Relaxed surfaces of Th3As4 (R-3m)

Miller indices refer to the conventional cell with roughly a = 4.5 Å, c = 31.2 Å. A slab's termination, or an adsorbate's site, needn't be the most stable one. Unless it was free, the lattice is the bulk crystal's, which may come from another functional.

A (01-15) slab (16 As and 12 Th atoms), relaxed in r2SCAN+rVV10:
28
Lattice="4.636 0 0 2.318 12.4538 0 0 0 28.0719" pbc="T T F"
As 4.636 3.775 7.438
Th 2.318 2.324 8.386
As 2.318 12.177 8.671
Th 4.636 6.022 9.222
Th 4.636 10.416 9.249
As 2.318 8.308 9.299
As 2.318 4.697 10.061
As 2.318 1.39 11.05
Th 4.636 0.038 11.886
As 4.636 10.082 12.106
Th 2.318 8.087 12.331
Th 2.318 3.864 12.749
As 4.636 6.181 12.665
As 4.636 2.487 13.499
As 2.318 11.635 14.573
Th 4.636 10.257 15.323
As 2.318 7.94 15.407
Th 4.636 6.035 15.74
As 2.318 4.039 15.966
Th 4.636 1.63 16.185
As 2.318 0.278 17.022
As 4.636 9.425 18.011
Th 2.318 3.706 18.823
As 4.636 5.813 18.773
Th 2.318 8.099 18.85
As 4.636 1.945 19.401
Th 4.636 11.798 19.686
As 2.318 10.346 20.634

A (0001) slab (4 As and 3 Th atoms), relaxed in r2SCAN+rVV10:
7
Lattice="4.636 0 0 -2.318 4.0149 0 0 0 23.9556" pbc="T T F"
As 0 0 7.676
Th 2.318 1.338 8.676
As 0 2.677 10.522
Th 0 0 11.978
As 2.318 1.338 13.433
Th 0 2.677 15.279
As 0 0 16.279

A (21-34) slab (32 As and 24 Th atoms), relaxed in r2SCAN+rVV10 with the first 20 atoms held:
56
Lattice="10.8391 0 0 1.9829 12.1044 0 0 0 27.6274" pbc="T T F"
Th 9.912 11.693 11.714
As 5.03 0.064 12.28
As 2.72 3.106 12.299
As 11.094 6.173 12.348
As 8.783 9.215 12.367
Th 5.884 9.69 12.933
Th 0.991 0.725 13.069
Th 8.921 3.865 13.204
As 6.022 4.34 13.77
As 3.711 7.382 13.789
As 12.085 10.45 13.838
As 7.792 1.387 13.857
Th 4.893 1.862 14.423
Th 1.983 5.002 14.559
Th 9.912 8.142 14.695
As 11.094 2.622 15.328
As 8.783 5.664 15.347
As 7.013 8.617 15.26
As 4.703 11.659 15.279
Th 5.884 6.139 15.913
As 4.226 11.849 7.681
As 9.971 5.116 8.378
Th 4.168 9.137 8.751
As 7.157 0.47 8.998
Th 12.554 12.057 9.012
Th 7.813 3.298 9.136
As 4.815 3.553 9.232
As 11.301 9.61 9.461
As 2.83 6.774 9.617
Th 4.296 0.797 9.651
Th 1.259 4.386 10.142
Th 9.165 7.411 10.098
As 6.309 8.236 10.232
As 10.077 2.059 10.945
As 3.712 10.873 11.042
As 7.693 5.242 11.085
Th 4.927 5.556 11.363
Th 1.862 8.539 11.767
Th 3.095 9.293 15.86
Th 8.887 0.171 16.265
As 6.12 0.485 16.542
As 1.246 6.958 16.585
As 3.737 3.668 16.683
As 9.488 9.596 17.396
Th 1.715 1.341 17.486
Th 6.631 10.421 17.529
Th 9.517 4.931 17.976
As 2.127 11.058 18.01
As 4.495 8.222 18.166
As 8.999 2.174 18.395
Th 6.001 2.43 18.492
As 6.657 5.257 18.629
Th 3.242 5.775 18.616
Th 11.629 8.695 18.876
As 3.842 0.611 19.25
As 11.571 5.983 19.946

A (12-38) slab (32 As and 24 Th atoms), relaxed in r2SCAN+rVV10 with the first 26 atoms held:
56
Lattice="11.7889 0 0 -3.6463 11.7113 0 0 0 26.0484" pbc="T T F"
As 2.606 7.235 10.818
As 7.465 1.407 10.854
Th 8.143 4.37 10.9
As 8.82 7.334 10.947
As 1.89 1.506 10.982
Th -1.883 10.425 11.158
Th 4.556 2.336 12.058
As 0.783 11.255 12.234
As 5.642 5.427 12.27
Th 6.319 8.391 12.316
As 0.067 5.527 12.399
As 6.997 11.355 12.363
Th -0.059 2.734 12.574
Th 2.733 6.356 13.474
As 2.606 3.564 13.65
Th 8.143 0.7 13.732
As 3.819 9.447 13.686
As 8.82 3.664 13.779
As -1.756 9.547 13.815
Th -1.883 6.755 13.99
Th 0.91 10.377 14.89
As 5.642 1.757 15.102
Th 6.319 4.72 15.148
As 0.783 7.585 15.066
As 0.067 1.856 15.231
As 6.997 7.684 15.195
As 1.899 5.111 7.847
As 3.73 11.338 7.792
Th 6.821 2.325 8.096
As 7.218 5.299 8.195
As -3.214 11.078 8.286
Th 1.376 2.341 8.443
Th 8.044 8.183 8.427
As 4.292 2.771 9.053
As -0.177 9.138 9.102
Th 4.395 5.74 9.225
As 5.486 8.725 9.503
Th 9.731 0.028 9.575
As 10.52 3.112 9.586
Th 0.097 6.335 9.692
Th 2.403 10.056 10.121
Th 8.413 10.747 15.927
Th 2.576 2.755 16.357
As 8.976 0.365 16.545
As 3.942 5.978 16.463
Th 4.731 9.062 16.474
Th 10.067 3.351 16.823
As -0.796 11.664 16.947
As -1.619 6.32 16.995
Th 6.418 0.908 17.622
Th 1.297 6.75 17.606
As 2.241 9.724 17.762
As 7.245 3.792 17.853
Th 7.641 6.766 17.952
As 0.775 3.98 18.201
As 7.086 9.464 18.256

A (1 2 -3 11) slab (32 As and 24 Th atoms), relaxed in r2SCAN+rVV10 with the first 22 atoms held:
56
Lattice="12.2658 0 0 -4.3806 11.8862 0 0 0 26.3493" pbc="T T F"
Th -1.752 8.334 11.163
As 7.885 9.846 11.391
As 7.009 0.841 11.773
Th -0.876 4.196 11.833
Th 5.257 11.763 11.834
As 1.752 3.231 11.894
As 8.761 6.112 12.276
Th 6.133 7.624 12.504
As 3.505 9.135 12.732
As 2.628 0.131 13.114
As 9.637 2.52 13.235
Th 7.009 3.485 13.174
Th 0.876 11.052 13.175
As 4.381 5.402 13.617
Th 1.752 6.914 13.845
As -0.876 8.425 14.073
Th 2.628 2.775 14.515
Th -3.505 10.342 14.516
As 6.133 11.307 14.455
As 5.257 1.81 14.576
As 0 4.692 14.958
Th 9.637 6.203 15.186
As 2.383 6.501 7.933
Th -0.399 6.415 8.203
As -2.89 8.059 8.411
As 3.439 2.159 8.586
Th 6.772 9.817 8.818
As 4.017 10.962 8.84
As 10.434 4.223 9.085
Th 5.989 0.891 9.235
Th 7.967 5.65 9.473
As 11.43 0.729 9.624
As 5.469 7.301 9.68
Th 2.716 8.653 9.904
Th 3.469 4.663 10.004
As 0.106 10.409 10.206
As 6.19 3.652 10.273
Th 1.904 0.624 10.433
As 0.664 6.645 10.992
As 7.221 7.893 15.357
Th 10.362 2.027 15.917
As 7.78 4.128 16.143
As 1.695 10.885 16.076
Th 4.416 9.875 16.346
Th 5.169 5.885 16.446
As 0.836 1.923 16.725
As 2.416 7.236 16.669
Th -0.082 8.887 16.876
Th 6.277 1.76 17.114
As -2.549 10.315 17.265
As 3.869 3.575 17.509
Th 1.114 4.72 17.531
As 8.827 0.492 17.764
As -1.491 6.478 17.938
Th 8.284 8.123 18.146
As 5.503 8.037 18.416

A (1 2 -3 11) slab (32 As and 24 Th atoms), relaxed in r2SCAN+rVV10 with the first 22 atoms held:
56
Lattice="12.2658 0 0 -4.3806 11.8862 0 0 0 26.4685" pbc="T T F"
Th 2.628 9.045 11.223
As 0 10.556 11.451
As 11.39 1.552 11.833
Th 1.752 0.587 11.894
Th 3.505 4.906 11.892
As 6.133 3.941 11.954
As 0.876 6.823 12.336
Th -1.752 8.334 12.564
As 7.885 9.846 12.792
As 7.009 0.841 13.174
Th -0.876 4.196 13.233
Th 5.257 11.763 13.235
As 1.752 3.231 13.295
As 8.761 6.112 13.676
Th 6.133 7.624 13.905
As 3.505 9.135 14.133
As 2.628 0.131 14.515
As 9.637 2.52 14.636
Th 7.009 3.485 14.574
Th 0.876 11.052 14.576
As 4.381 5.402 15.017
Th 1.752 6.914 15.246
As -0.549 3.933 7.438
Th 1.878 2.721 7.9
As 1.19 8.811 8.607
As 7.672 3.195 8.686
As 0.547 0.113 8.8
Th -1.146 10.367 8.916
As 2.638 5.067 9.207
Th 0.027 6.215 9.227
Th 10.319 2.152 9.256
As 3.63 1.434 9.724
As -2.829 8.112 9.669
Th 6.958 9.81 10.118
As 4.39 11.295 10.235
Th 7.739 5.549 10.321
Th 6.401 1.382 10.471
As 10.362 4.704 10.664
As 5.284 7.468 11.029
As -0.903 8.491 15.44
As 6.285 11.255 15.804
Th 2.36 2.69 15.997
Th -3.359 10.409 16.148
As -0.01 4.663 16.234
Th 9.689 6.148 16.351
As 5.132 2.638 16.745
As 7.21 7.846 16.799
Th 10.708 1.92 17.212
Th 4.354 9.743 17.242
As 1.743 10.891 17.262
Th 5.526 5.591 17.553
As 8.215 3.959 17.669
As 1.09 0.877 17.783
As 3.191 7.147 17.862
Th 6.883 1.351 18.569
As 9.31 0.139 19.031

A (1 2 -3 11) slab (32 As and 24 Th atoms), relaxed in r2SCAN+rVV10 with the first 22 atoms held:
56
Lattice="12.2658 0 0 -4.3806 11.8862 0 0 0 25.9658" pbc="T T F"
As 5.257 7.533 10.995
Th 2.628 9.045 11.223
As 0 10.556 11.451
As 11.39 1.552 11.833
Th 1.752 0.587 11.894
Th 3.505 4.906 11.892
As 6.133 3.941 11.954
As 0.876 6.823 12.336
Th -1.752 8.334 12.564
As 7.885 9.846 12.792
As 7.009 0.841 13.174
Th -0.876 4.196 13.233
Th 5.257 11.763 13.235
As 1.752 3.231 13.295
As 8.761 6.112 13.676
Th 6.133 7.624 13.905
As 3.505 9.135 14.133
As 2.628 0.131 14.515
As 9.637 2.52 14.636
Th 7.009 3.485 14.574
Th 0.876 11.052 14.576
As 4.381 5.402 15.017
As -0.498 3.912 7.518
Th 1.873 2.567 7.824
As 6.756 7.611 7.847
Th 3.993 7.455 8.365
As 1.328 8.716 8.456
As 7.648 3.078 8.582
As 0.631 0.076 8.732
Th -1.055 10.38 8.912
As 2.73 5.032 9.041
Th 10.285 2.126 9.278
Th -0.047 6.168 9.336
As -2.514 8.08 9.694
As 3.624 1.548 9.786
Th 7.582 5.612 9.947
Th 7.084 9.669 9.883
As 4.45 11.221 10.169
Th 6.405 1.372 10.488
As 10.199 4.689 10.702
Th 1.714 6.911 15.339
As -0.842 8.626 15.473
Th 2.512 2.629 15.97
Th -3.613 10.588 16.025
As 6.031 11.577 16.062
As -0.081 4.741 16.237
Th 9.643 6.437 16.332
As 5.289 1.911 16.475
As 7.029 8.07 16.753
Th 4.072 9.787 16.934
As 6.619 0.011 17.108
Th 10.601 2.395 17.175
As 8.136 4.29 17.517
Th 5.557 5.739 17.545
As 0.898 1.083 17.7
As 3.138 7.232 17.882

A (13-44) slab (40 As and 30 Th atoms), relaxed in r2SCAN+rVV10 with the first 24 atoms held:
70
Lattice="11.7889 0 0 -4.4963 15.0408 0 0 0 26.682" pbc="T T F"
Th -0.91 12.587 11.587
Th 3.646 5.377 11.687
Th 3.706 13.207 11.788
As 6.147 7.022 12.22
As 1.04 14.5 12.206
As -0.067 7.177 12.27
As 6.615 14.655 12.257
Th 9.056 8.47 12.689
Th 1.823 1.259 12.79
Th 1.883 9.09 12.89
As 4.324 2.905 13.323
As -0.783 10.382 13.309
As 9.899 3.06 13.373
As 4.792 10.537 13.359
Th 7.233 4.352 13.792
Th 7.293 12.183 13.892
Th 0.059 4.973 13.993
As 9.183 6.265 14.412
As -1.996 13.828 14.425
As 2.969 6.42 14.462
As 3.579 13.983 14.476
Th 5.41 0.235 14.894
Th 5.469 8.065 14.995
Th 10.025 0.855 15.095
As -0.008 8.39 7.577
As 6.587 8.609 8.138
As -0.536 3.728 8.24
Th -2.494 9.496 8.569
Th 1.624 10.411 8.634
As -0.899 11.902 8.737
Th 1.972 2.676 8.853
As 4.427 4.069 9.136
As 4.805 12.007 9.153
Th 6.739 6.096 9.45
Th 0.218 6.334 9.545
As 8.253 0.363 9.799
Th 7.184 13.4 9.765
As 2.402 0.159 10.079
As 9.31 7.078 10.062
As 2.91 7.887 10.183
Th 5.754 1.682 10.525
Th 10.036 2.418 10.61
Th 5.362 9.576 10.564
As 7.566 3.792 10.93
As 8.066 11.025 11.166
As 1.701 11.319 11.203
As 1.135 3.787 11.376
As 7.98 9.655 15.306
As 7.415 2.123 15.479
As 1.05 2.417 15.516
As 1.55 9.65 15.752
Th 3.753 3.867 16.118
Th -0.92 11.024 16.072
Th 3.362 11.76 16.157
As 6.206 5.555 16.499
As -0.194 6.364 16.62
As 6.713 13.283 16.603
Th 1.932 0.042 16.917
As 0.863 13.079 16.883
Th 8.898 7.108 17.137
Th 2.376 7.347 17.232
As 4.311 1.436 17.529
As 4.689 9.374 17.546
Th 7.144 10.766 17.829
As 10.015 1.54 17.945
Th 7.491 3.031 18.048
Th -0.179 3.946 18.113
As -2.137 9.714 18.442
As 2.529 4.833 18.545
As 9.124 5.052 19.105

A (13-47) slab (80 As and 60 Th atoms), relaxed in r2SCAN+rVV10 with the first 50 atoms held:
140
Lattice="16.7154 0 0 -1.2858 21.6399 0 0 0 26.5898" pbc="T T F"
As 15.43 2.648 11.507
As 14.787 13.468 11.507
Th 10.286 8.555 11.576
Th 9.644 19.375 11.576
Th 12.858 4.672 11.771
As 7.715 10.578 11.84
Th 12.215 15.492 11.771
As 7.072 21.398 11.84
As 0.643 7.844 12.134
As 0 18.664 12.134
Th 5.786 1.337 12.214
Th 5.143 12.157 12.214
As 10.286 5.65 12.294
As 9.644 16.47 12.294
As 3.215 2.916 12.588
As 2.572 13.735 12.588
Th 14.787 8.822 12.657
Th 14.144 19.642 12.657
As 12.858 0.026 12.921
Th 0.643 4.939 12.852
As 12.215 10.846 12.921
Th 0 15.759 12.852
As 5.143 8.111 13.215
As 4.5 18.931 13.215
Th 10.286 1.604 13.295
Th 9.644 12.424 13.295
As 14.787 5.918 13.375
As 14.144 16.738 13.375
As 7.715 3.183 13.669
Th 2.572 9.089 13.738
As 7.072 14.003 13.669
Th 1.929 19.909 13.738
Th 5.143 5.207 13.933
Th 4.5 16.027 13.933
As 0.643 0.293 14.002
As 0 11.113 14.002
As 9.644 8.379 14.296
As 9.001 19.199 14.296
Th 14.787 1.872 14.376
Th 14.144 12.692 14.376
As 2.572 6.185 14.456
As 1.929 17.005 14.456
As 12.215 3.45 14.75
Th 7.072 9.357 14.818
As 11.572 14.27 14.75
Th 6.429 20.177 14.818
Th 9.644 5.474 15.014
Th 9.001 16.294 15.014
As 5.143 0.561 15.083
As 4.5 11.381 15.083
As 16.129 6.815 7.54
As 15.551 17.719 7.572
As 3.274 19.39 7.984
Th 4.384 0.501 8.368
As 2.026 2.119 8.459
Th 16.124 4.153 8.544
As 3.924 6.981 8.531
Th 13.628 7.737 8.589
As 0.918 12.978 8.587
Th 13.03 18.493 8.588
As 11.146 9.888 8.838
Th 15.692 15.106 8.84
As 10.531 20.671 8.805
As 13.372 4.578 8.902
As 12.827 15.477 8.931
Th 9.244 0.321 9.277
As 6.641 2.099 9.31
Th 8.591 11.37 9.322
Th 1.345 7.992 9.37
Th 0.626 18.992 9.364
As 6.163 13.062 9.498
Th 3.857 4.313 9.603
As 8.387 7.444 9.592
As 7.636 18.396 9.649
Th 3.194 14.25 9.744
As 15.189 9.959 9.808
As 14.627 20.859 9.839
As 1.242 16.305 10.14
Th 13.423 0.966 10.196
As 1.315 5.251 10.16
Th 12.765 11.817 10.19
Th 8.497 4.646 10.431
Th 5.709 8.142 10.443
Th 4.942 18.983 10.418
As 10.765 2.438 10.455
As 10.148 13.373 10.519
Th 7.636 15.473 10.6
As 3.217 10.348 10.848
As 4.93 16.186 11.011
As 2.502 21.139 10.991
Th 0.534 11.67 11.112
Th 1.199 1.086 11.157
As 5.925 5.319 11.2
As 12.832 7.446 11.158
As 12.199 18.295 11.166
As 7.098 6.583 15.432
As 14.004 8.71 15.39
Th 2.016 12.942 15.432
As 6.445 17.374 15.424
Th 2.68 2.359 15.478
As -0.573 14.53 15.599
As 13.714 19.483 15.579
As -0.003 3.681 15.742
Th 11.008 20.196 15.99
As 9.782 0.656 16.071
Th 14.221 5.887 16.147
As 9.165 11.591 16.135
Th 11.433 9.383 16.159
Th 13.703 16.686 16.172
Th 7.165 2.212 16.4
As 1.9 8.777 16.43
Th 6.507 13.062 16.393
As 0.687 19.364 16.449
As 4.741 4.07 16.781
As 4.017 14.809 16.75
Th -1.265 21.419 16.846
As 11.008 17.273 16.941
As 11.543 6.585 16.998
Th 16.073 9.716 16.986
As 13.767 0.967 17.091
Th 1.869 6.037 17.22
Th 1.303 16.677 17.226
Th 11.338 2.659 17.267
As 13.289 11.93 17.28
Th 10.686 13.708 17.312
As 6.558 9.45 17.688
As 5.817 20.191 17.659
As 8.784 4.141 17.752
As 8.113 14.998 17.785
Th 2.953 20.563 17.75
As 2.297 1.051 18.002
Th 6.302 6.291 18
Th 3.806 9.876 18.045
Th 5.614 17.176 18.002
As 16.006 7.048 18.059
As 1.189 11.91 18.13
Th 15.546 13.528 18.222
As 15.37 16.279 18.606
As 3.801 7.214 19.05
As 3.093 17.95 19.018

A (12-32) slab (28 As and 21 Th atoms), relaxed in r2SCAN+rVV10 with the first 19 atoms held:
49
Lattice="11.7889 0 0 5.4694 10.9788 0 0 0 26.0559" pbc="T T F"
As 9.899 6.815 11.118
As 4.324 6.655 11.152
Th 13.612 4.965 11.517
As 5.536 3.115 11.917
As 11.111 3.274 11.883
Th 8.202 1.787 12.204
Th 3.587 1.15 12.342
As 11.722 10.8 12.628
As 6.147 10.641 12.663
Th 15.435 8.951 13.028
As 7.36 7.101 13.428
As 12.935 7.26 13.393
Th 10.025 5.773 13.714
Th 5.41 5.136 13.852
As 8.076 3.808 14.139
As 2.501 3.648 14.173
Th 11.789 1.958 14.538
As 3.713 0.108 14.938
As 9.288 0.267 14.904
Th 3.034 0.135 8.28
As 5.851 0.301 8.37
As 5.942 9.564 8.405
As 7.453 5.591 8.477
Th 15.278 8.034 8.887
As 12.827 6.484 9.028
Th 6.16 3.094 9.109
Th 10.138 4.864 9.254
As 8.881 2.275 9.364
As 2.338 2.479 9.713
Th 11.494 0.835 10.237
Th 11.665 9.057 10.413
As 14.514 10.149 10.504
Th 7.132 7.616 10.561
As 8.873 9.839 10.641
As 10.208 8.062 15.415
Th 11.95 10.285 15.495
As 4.567 7.752 15.552
Th 7.417 8.844 15.643
Th 13.907 6.088 15.819
As 11.274 4.444 16.343
As 4.731 4.647 16.692
Th 3.474 2.058 16.802
Th 7.452 3.828 16.947
As 0.785 0.438 17.028
Th 15.592 9.868 17.169
As 6.159 1.332 17.579
As 7.761 6.622 17.686
As 13.139 8.337 17.651
Th 10.578 6.787 17.776

A (1 2 -3 14) slab (36 As and 27 Th atoms), relaxed in r2SCAN+rVV10 with the first 28 atoms held:
63
Lattice="12.2658 0 0 0 12.6677 0 0 0 27.3997" pbc="T T F"
As 2.628 11.98 11.426
Th 11.39 4.977 11.585
As 8.761 5.943 11.626
Th 0 0.791 11.812
As 3.505 8.306 11.999
Th 0.876 9.273 12.04
As 9.637 2.27 12.199
As 10.514 11.132 12.684
Th 7.009 4.129 12.843
As 4.381 5.095 12.884
Th 7.885 12.61 13.071
As 11.39 7.458 13.257
Th 8.761 8.424 13.299
As 5.257 1.422 13.458
As 6.133 10.283 13.942
Th 2.628 3.281 14.101
As 0 4.247 14.142
Th 3.505 11.762 14.329
As 7.009 6.61 14.515
Th 4.381 7.576 14.557
As 0.876 0.573 14.716
As 1.752 9.435 15.2
Th 10.514 2.432 15.359
As 7.885 3.398 15.401
Th 11.39 10.914 15.587
As 2.628 5.761 15.774
Th 0 6.728 15.815
As 8.761 12.393 15.974
As 9.08 8.598 7.536
Th 11.283 7.007 7.691
As 10.042 4.694 8.632
As 4.922 7.786 8.701
As 10.934 0.459 9.225
Th 7.556 6.631 9.165
As 0.231 9.238 9.191
Th 8.69 2.219 9.514
Th 9.706 10.574 9.604
As 6.071 3.884 9.8
As 0.775 6.936 9.966
As 6.85 12.603 10.181
Th 3.574 5.865 10.343
Th 5.065 10.044 10.48
Th 4.39 1.642 10.78
As 7.648 9.057 10.793
As 1.784 3.152 11.041
As 9.484 8.699 16.4
As 3.659 2.472 16.592
Th 6.9 10.11 16.644
Th 6.293 1.615 16.842
Th 7.663 5.821 17.102
As 4.416 11.633 17.272
As 5.32 7.741 17.639
As 10.445 5.583 17.849
Th 2.699 9.137 17.838
Th 1.77 0.799 17.889
As 11.414 1.909 18.005
Th 3.742 4.849 18.274
As 0.345 10.82 18.425
As 6.396 3.793 18.697
Th 11.233 8.308 18.738
As 1.391 6.74 19.16
Th 12.206 4.121 19.552
As 2.357 2.832 19.883
